Relaxed structures: Fm-3m Th(100) on Pnma NiSi(001)

4 cells of Th(100) on 3 of NiSi(001), with [001] along [100]; the film is strained by +1.7% and −0.6% in the plane and −0.5% along its normal. The learned potential PET-MAD placed the film on the substrate, for up to three pairs of terminations. DFT then relaxed up to 6 Å on each side of the interface, with the rest of the substrate held and the rest of the film rigid, and the same atoms of each slab alone.

The interface (Ni30Si30Th20), relaxed in r2SCAN+rVV10:
80
Lattice="0 5.109 0 -9.9855 0 0 0 0 38.4" pbc="T T F"
Si -7.488 0.936 7.188
Si -4.159 0.936 7.188
Si -0.831 0.936 7.188
Ni -9.154 2.421 7.605
Ni -5.825 2.421 7.605
Ni -2.497 2.421 7.605
Ni -9.153 5.022 8.267
Ni -5.824 5.022 8.267
Ni -2.496 5.022 8.267
Si -7.489 3.463 8.742
Si -4.161 3.463 8.742
Si -0.832 3.463 8.742
Si -9.153 1.612 9.76
Si -5.825 1.612 9.76
Si -2.496 1.612 9.76
Ni -7.489 0.024 10.315
Ni -4.161 0.024 10.315
Ni -0.832 0.024 10.315
Ni -7.489 2.599 10.975
Ni -4.161 2.599 10.975
Ni -0.832 2.599 10.975
Si -9.153 4.193 11.572
Si -5.824 4.193 11.572
Si -2.496 4.193 11.572
Si -7.489 0.914 12.487
Si -4.161 0.914 12.487
Si -0.832 0.914 12.487
Ni -9.153 2.513 13.075
Ni -5.825 2.513 13.075
Ni -2.496 2.513 13.075
Ni -9.153 5.068 13.758
Ni -5.825 5.068 13.758
Ni -2.496 5.068 13.758
Si -7.489 3.469 14.346
Si -4.161 3.469 14.346
Si -0.832 3.469 14.346
Si -5.876 1.625 15.284
Si -2.445 1.625 15.284
Si -9.154 1.655 15.287
Ni -4.16 0.06 15.749
Ni -7.572 0.019 15.931
Ni -0.75 0.019 15.932
Ni -4.16 2.641 16.469
Ni -7.504 2.582 16.592
Ni -0.818 2.581 16.593
Si -5.825 4.173 17.109
Si -2.496 4.173 17.11
Si -9.154 4.166 17.329
Si -4.16 0.916 17.806
Si -7.455 0.968 18.229
Si -0.868 0.969 18.23
Ni -5.676 2.509 18.7
Ni -2.645 2.509 18.701
Ni -9.153 2.528 18.909
Ni -5.587 5.061 19.204
Ni -2.735 5.06 19.206
Ni -9.154 5.077 19.444
Si -7.265 3.717 19.873
Si -1.057 3.716 19.878
Si -4.161 1.413 20.24
Th -6.971 1.208 21.483
Th -1.356 1.207 21.487
Th -4.172 3.89 21.593
Th -9.149 3.691 22.119
Th -4.161 1.304 24.217
Th -9.156 1.298 24.422
Th -6.614 3.852 24.368
Th -1.71 3.85 24.364
Th -6.657 1.275 26.815
Th -1.664 1.275 26.815
Th -9.153 3.83 26.815
Th -4.161 3.83 26.815
Th -9.154 1.28 29.133
Th -4.161 1.28 29.133
Th -6.658 3.835 29.133
Th -1.665 3.835 29.133
Th -6.663 1.285 31.428
Th -1.67 1.285 31.428
Th -9.159 3.839 31.428
Th -4.167 3.839 31.428

The strained slab of Fm-3m Th(100) alone (Th20), relaxed in r2SCAN+rVV10:
20
Lattice="0 5.109 0 -9.9855 0 0 0 0 22.4" pbc="T T F"
Th -6.648 1.281 6.325
Th -1.656 1.281 6.326
Th -9.144 3.836 6.326
Th -4.152 3.836 6.326
Th -9.144 1.281 8.727
Th -4.153 1.281 8.727
Th -6.648 3.836 8.728
Th -1.656 3.836 8.727
Th -6.647 1.279 11.21
Th -1.655 1.279 11.21
Th -9.144 3.833 11.21
Th -4.151 3.833 11.21
Th -9.145 1.284 13.528
Th -4.152 1.284 13.528
Th -6.648 3.838 13.528
Th -1.655 3.838 13.528
Th -6.654 1.288 15.824
Th -1.661 1.288 15.824
Th -9.15 3.843 15.824
Th -4.157 3.843 15.824
